Relaxed structures from a DFT study of Ti(CH3)Cl2 adsorbed on Si/Ti-terminated C54-TiSi2(131) (axes a < b < c)

They can include metastable forms and reference structures, such as a clean host or a free molecule. Learned potentials proposed many of the starting structures, and made any amorphous part.

A slab (CCl2H3Si48Ti25), relaxed in rev-vdW-DF2 with the first 36 atoms held:
79
Lattice="11.2998 0 0 -0.3276 9.7828 0 0 0 25" pbc="T T F"
Ti 2.534 0.134 6.02
Si -0.004 1.211 6
Si 8.731 2.317 6.04
Ti 6.192 3.394 6.02
Si 3.653 4.472 6
Si 1.088 5.578 6.04
Ti 9.849 6.655 6.02
Si 7.311 7.733 6
Si 4.746 8.839 6.04
Si 6.667 0.95 6.575
Si 4.103 2.057 6.615
Ti 1.564 3.134 6.596
Si 10.325 4.211 6.575
Si 7.76 5.317 6.615
Ti 5.221 6.395 6.596
Si 2.682 7.472 6.575
Si 0.117 8.578 6.615
Ti 8.879 9.656 6.596
Si 4.083 0.167 8.302
Si 1.518 1.274 8.342
Ti 10.279 2.351 8.322
Si 7.74 3.428 8.302
Si 5.175 4.535 8.342
Ti 2.636 5.612 8.322
Si 0.098 6.689 8.302
Si 8.832 7.796 8.342
Ti 6.294 8.873 8.322
Si 8.189 1.013 8.918
Ti 5.651 2.09 8.898
Si 3.112 3.168 8.878
Si 0.547 4.274 8.918
Ti 9.308 5.351 8.898
Si 6.769 6.428 8.878
Si 4.204 7.535 8.918
Ti 1.666 8.612 8.898
Si 10.427 9.69 8.878
Si 0.509 2.394 10.623
Si 4.176 5.641 10.622
Si 7.834 8.902 10.617
Si 5.609 0.241 10.658
Ti 3.044 1.332 10.693
Si 9.251 3.519 10.684
Ti 6.715 4.59 10.661
Si 1.609 6.785 10.69
Ti 10.359 7.853 10.68
Ti 9.726 1.038 11.181
Si 7.223 2.14 11.188
Ti 2.089 4.3 11.222
Si 10.883 5.412 11.175
Ti 5.752 7.553 11.2
Si 3.244 8.674 11.204
Si 4.631 3.251 11.303
Si 8.264 6.519 11.281
Si 0.623 9.781 11.273
Ti 7.138 0.26 12.869
Si 4.676 1.298 12.924
Ti 10.78 3.547 12.886
Si 8.332 4.538 12.88
Ti 3.15 6.806 12.893
Si 0.696 7.831 12.922
Si 1.999 2.477 13.02
Si 5.645 5.732 12.996
Si 9.291 8.998 12.975
Ti 9.863 6.525 13.449
Ti 2.552 0.05 13.536
Si 11.206 1.065 13.453
Si 8.764 2.07 13.499
Si 3.607 4.338 13.504
Si 1.053 5.415 13.485
Si 7.278 7.566 13.495
Si 4.803 8.598 13.513
Ti 6.201 3.232 13.566
Ti 3.735 2.408 15.248
Cl 2.757 0.351 15.926
Cl 5.925 2.947 15.949
H 1.593 3.75 16.22
C 2.678 3.775 16.406
H 3.011 4.814 16.513
H 2.895 3.228 17.355

A slab (CCl2H3Si48Ti25), relaxed in rev-vdW-DF2 with the first 36 atoms held:
79
Lattice="11.2998 0 0 -0.3276 9.7828 0 0 0 25" pbc="T T F"
Ti 2.534 0.134 6.02
Si -0.004 1.211 6
Si 8.731 2.317 6.04
Ti 6.192 3.394 6.02
Si 3.653 4.472 6
Si 1.088 5.578 6.04
Ti 9.849 6.655 6.02
Si 7.311 7.733 6
Si 4.746 8.839 6.04
Si 6.667 0.95 6.575
Si 4.103 2.057 6.615
Ti 1.564 3.134 6.596
Si 10.325 4.211 6.575
Si 7.76 5.317 6.615
Ti 5.221 6.395 6.596
Si 2.682 7.472 6.575
Si 0.117 8.578 6.615
Ti 8.879 9.656 6.596
Si 4.083 0.167 8.302
Si 1.518 1.274 8.342
Ti 10.279 2.351 8.322
Si 7.74 3.428 8.302
Si 5.175 4.535 8.342
Ti 2.636 5.612 8.322
Si 0.098 6.689 8.302
Si 8.832 7.796 8.342
Ti 6.294 8.873 8.322
Si 8.189 1.013 8.918
Ti 5.651 2.09 8.898
Si 3.112 3.168 8.878
Si 0.547 4.274 8.918
Ti 9.308 5.351 8.898
Si 6.769 6.428 8.878
Si 4.204 7.535 8.918
Ti 1.666 8.612 8.898
Si 10.427 9.69 8.878
Si 0.518 2.38 10.622
Si 4.177 5.641 10.617
Si 7.823 8.915 10.623
Si 5.593 0.259 10.684
Ti 3.057 1.329 10.661
Si 9.252 3.525 10.69
Ti 6.702 4.592 10.68
Si 1.624 6.763 10.658
Ti 10.359 7.854 10.693
Ti 9.731 1.039 11.222
Si 7.226 2.151 11.175
Ti 2.094 4.292 11.2
Si 10.886 5.413 11.204
Ti 5.741 7.56 11.182
Si 3.237 8.662 11.188
Si 4.607 3.258 11.281
Si 8.265 6.52 11.273
Si 0.646 9.773 11.303
Ti 7.123 0.286 12.886
Si 4.675 1.277 12.88
Ti 10.793 3.545 12.893
Si 8.338 4.57 12.922
Ti 3.154 6.782 12.869
Si 0.692 7.82 12.925
Si 1.988 2.471 12.995
Si 5.634 5.737 12.975
Si 9.314 8.999 13.02
Ti 6.205 3.264 13.449
Si 11.249 1.077 13.504
Si 8.696 2.154 13.485
Si 3.62 4.306 13.494
Si 1.146 5.337 13.513
Ti 9.867 6.572 13.536
Si 7.221 7.587 13.454
Si 4.779 8.592 13.499
Ti 2.216 9.754 13.566
Ti -0.25 8.93 15.247
Cl 10.073 6.873 15.926
Cl 1.939 9.475 15.95
H 9.231 0.476 16.221
C 10.317 0.514 16.402
H 10.638 1.557 16.505
H 10.215 9.756 17.354

A slab (CCl2H3Si48Ti25), relaxed in rev-vdW-DF2 with the first 36 atoms held:
79
Lattice="11.2998 0 0 -0.3276 9.7828 0 0 0 25" pbc="T T F"
Ti 2.534 0.134 6.02
Si -0.004 1.211 6
Si 8.731 2.317 6.04
Ti 6.192 3.394 6.02
Si 3.653 4.472 6
Si 1.088 5.578 6.04
Ti 9.849 6.655 6.02
Si 7.311 7.733 6
Si 4.746 8.839 6.04
Si 6.667 0.95 6.575
Si 4.103 2.057 6.615
Ti 1.564 3.134 6.596
Si 10.325 4.211 6.575
Si 7.76 5.317 6.615
Ti 5.221 6.395 6.596
Si 2.682 7.472 6.575
Si 0.117 8.578 6.615
Ti 8.879 9.656 6.596
Si 4.083 0.167 8.302
Si 1.518 1.274 8.342
Ti 10.279 2.351 8.322
Si 7.74 3.428 8.302
Si 5.175 4.535 8.342
Ti 2.636 5.612 8.322
Si 0.098 6.689 8.302
Si 8.832 7.796 8.342
Ti 6.294 8.873 8.322
Si 8.189 1.013 8.918
Ti 5.651 2.09 8.898
Si 3.112 3.168 8.878
Si 0.547 4.274 8.918
Ti 9.308 5.351 8.898
Si 6.769 6.428 8.878
Si 4.204 7.535 8.918
Ti 1.666 8.612 8.898
Si 10.427 9.69 8.878
Si 0.518 2.381 10.62
Si 4.177 5.638 10.615
Si 7.819 8.915 10.617
Si 5.591 0.259 10.686
Ti 3.056 1.328 10.661
Si 9.252 3.527 10.694
Ti 6.704 4.592 10.681
Si 1.626 6.76 10.654
Ti 10.358 7.858 10.689
Ti 9.73 1.04 11.211
Si 7.227 2.15 11.175
Ti 2.094 4.289 11.203
Si 10.885 5.418 11.209
Ti 5.741 7.558 11.187
Si 3.237 8.662 11.191
Si 4.609 3.255 11.281
Si 8.267 6.525 11.281
Si 0.643 9.773 11.304
Ti 7.119 0.286 12.886
Si 4.668 1.27 12.889
Ti 10.798 3.543 12.895
Si 8.344 4.574 12.937
Ti 3.157 6.778 12.867
Si 0.693 7.812 12.912
Si 1.994 2.462 12.997
Si 5.636 5.732 12.973
Si 9.291 9.007 13.021
Ti 6.207 3.261 13.45
Si 11.252 1.077 13.481
Si 8.699 2.152 13.481
Si 3.622 4.301 13.496
Si 1.147 5.343 13.508
Ti 9.88 6.59 13.548
Si 7.227 7.586 13.463
Si 4.774 8.592 13.504
Ti 2.206 9.742 13.579
Ti 10.91 8.889 15.205
H 10.018 5.82 15.505
C 10.165 6.9 15.781
Cl 1.844 9.347 15.925
H 9.282 7.188 16.375
H 11.038 6.843 16.466
Cl 9.986 0.3 16.63

A slab (CCl2H3Si48Ti25), relaxed in rev-vdW-DF2 with the first 36 atoms held:
79
Lattice="11.2998 0 0 -0.3276 9.7828 0 0 0 25" pbc="T T F"
Ti 2.534 0.134 6.02
Si -0.004 1.211 6
Si 8.731 2.317 6.04
Ti 6.192 3.394 6.02
Si 3.653 4.472 6
Si 1.088 5.578 6.04
Ti 9.849 6.655 6.02
Si 7.311 7.733 6
Si 4.746 8.839 6.04
Si 6.667 0.95 6.575
Si 4.103 2.057 6.615
Ti 1.564 3.134 6.596
Si 10.325 4.211 6.575
Si 7.76 5.317 6.615
Ti 5.221 6.395 6.596
Si 2.682 7.472 6.575
Si 0.117 8.578 6.615
Ti 8.879 9.656 6.596
Si 4.083 0.167 8.302
Si 1.518 1.274 8.342
Ti 10.279 2.351 8.322
Si 7.74 3.428 8.302
Si 5.175 4.535 8.342
Ti 2.636 5.612 8.322
Si 0.098 6.689 8.302
Si 8.832 7.796 8.342
Ti 6.294 8.873 8.322
Si 8.189 1.013 8.918
Ti 5.651 2.09 8.898
Si 3.112 3.168 8.878
Si 0.547 4.274 8.918
Ti 9.308 5.351 8.898
Si 6.769 6.428 8.878
Si 4.204 7.535 8.918
Ti 1.666 8.612 8.898
Si 10.427 9.69 8.878
Si 0.515 2.401 10.608
Si 4.181 5.649 10.649
Si 7.836 8.912 10.626
Si 5.591 0.252 10.683
Ti 3.05 1.316 10.662
Si 9.246 3.528 10.684
Ti 6.716 4.592 10.666
Si 1.639 6.758 10.677
Ti 10.369 7.856 10.673
Ti 9.722 1.06 11.17
Si 7.224 2.15 11.167
Si 4.625 3.243 11.241
Ti 2.089 4.295 11.247
Si 10.878 5.419 11.204
Ti 5.76 7.562 11.189
Si 3.23 8.643 11.215
Si 0.951 0.028 11.259
Si 8.276 6.521 11.301
Si 0.66 7.856 12.771
Ti 7.132 0.294 12.871
Si 4.664 1.279 12.931
Ti 10.781 3.519 12.868
Si 8.345 4.556 12.924
Si 5.703 5.719 12.935
Si 1.927 2.412 12.963
Si 9.265 9.018 12.951
Ti 3.164 6.784 13.069
Ti 6.214 3.253 13.442
Si 3.71 4.168 13.364
Si 11.145 1.062 13.465
Si 8.738 2.115 13.518
Si 1.085 5.321 13.493
Si 7.249 7.616 13.495
Si 4.787 8.67 13.459
Ti 9.87 6.571 13.563
Ti 2.187 9.766 13.554
H 4.006 6.145 15.103
Ti 1.154 7.283 15.093
C 3.142 6.666 15.57
Cl 10.229 6.899 15.937
Cl 1.696 9.515 15.891
H 2.687 5.87 16.21
H 3.565 7.456 16.21

A slab (CCl2H3Si48Ti25), relaxed in rev-vdW-DF2 with the first 36 atoms held:
79
Lattice="11.2998 0 0 -0.3276 9.7828 0 0 0 25" pbc="T T F"
Ti 2.534 0.134 6.02
Si -0.004 1.211 6
Si 8.731 2.317 6.04
Ti 6.192 3.394 6.02
Si 3.653 4.472 6
Si 1.088 5.578 6.04
Ti 9.849 6.655 6.02
Si 7.311 7.733 6
Si 4.746 8.839 6.04
Si 6.667 0.95 6.575
Si 4.103 2.057 6.615
Ti 1.564 3.134 6.596
Si 10.325 4.211 6.575
Si 7.76 5.317 6.615
Ti 5.221 6.395 6.596
Si 2.682 7.472 6.575
Si 0.117 8.578 6.615
Ti 8.879 9.656 6.596
Si 4.083 0.167 8.302
Si 1.518 1.274 8.342
Ti 10.279 2.351 8.322
Si 7.74 3.428 8.302
Si 5.175 4.535 8.342
Ti 2.636 5.612 8.322
Si 0.098 6.689 8.302
Si 8.832 7.796 8.342
Ti 6.294 8.873 8.322
Si 8.189 1.013 8.918
Ti 5.651 2.09 8.898
Si 3.112 3.168 8.878
Si 0.547 4.274 8.918
Ti 9.308 5.351 8.898
Si 6.769 6.428 8.878
Si 4.204 7.535 8.918
Ti 1.666 8.612 8.898
Si 10.427 9.69 8.878
Si 0.517 2.383 10.617
Si 4.181 5.64 10.616
Si 7.821 8.914 10.623
Si 5.588 0.262 10.691
Ti 3.056 1.333 10.663
Si 9.253 3.523 10.69
Ti 6.704 4.59 10.681
Si 1.627 6.763 10.657
Ti 10.357 7.857 10.696
Ti 9.731 1.037 11.212
Si 7.229 2.148 11.177
Ti 2.098 4.291 11.188
Si 10.886 5.415 11.201
Ti 5.739 7.562 11.193
Si 3.232 8.668 11.194
Si 4.613 3.254 11.281
Si 8.264 6.521 11.277
Si 0.643 9.772 11.298
Ti 7.122 0.284 12.889
Si 4.667 1.272 12.91
Ti 10.796 3.552 12.892
Si 8.343 4.572 12.921
Ti 3.159 6.781 12.866
Si 0.703 7.807 12.921
Si 2.002 2.482 12.99
Si 5.645 5.735 12.977
Si 9.31 9.014 13.046
Si -0.026 1.094 13.457
Si 8.704 2.147 13.481
Ti 6.21 3.263 13.452
Si 3.624 4.311 13.492
Si 1.165 5.327 13.501
Ti 9.881 6.572 13.543
Si 7.234 7.591 13.458
Si 4.766 8.603 13.509
Ti 2.182 9.756 13.57
Ti -0.236 8.997 15.214
H 2.879 9.647 15.565
C 1.801 9.48 15.831
Cl 10.247 6.841 15.889
H 1.855 0.545 16.483
H 1.853 8.564 16.457
Cl 10.196 0.44 16.664
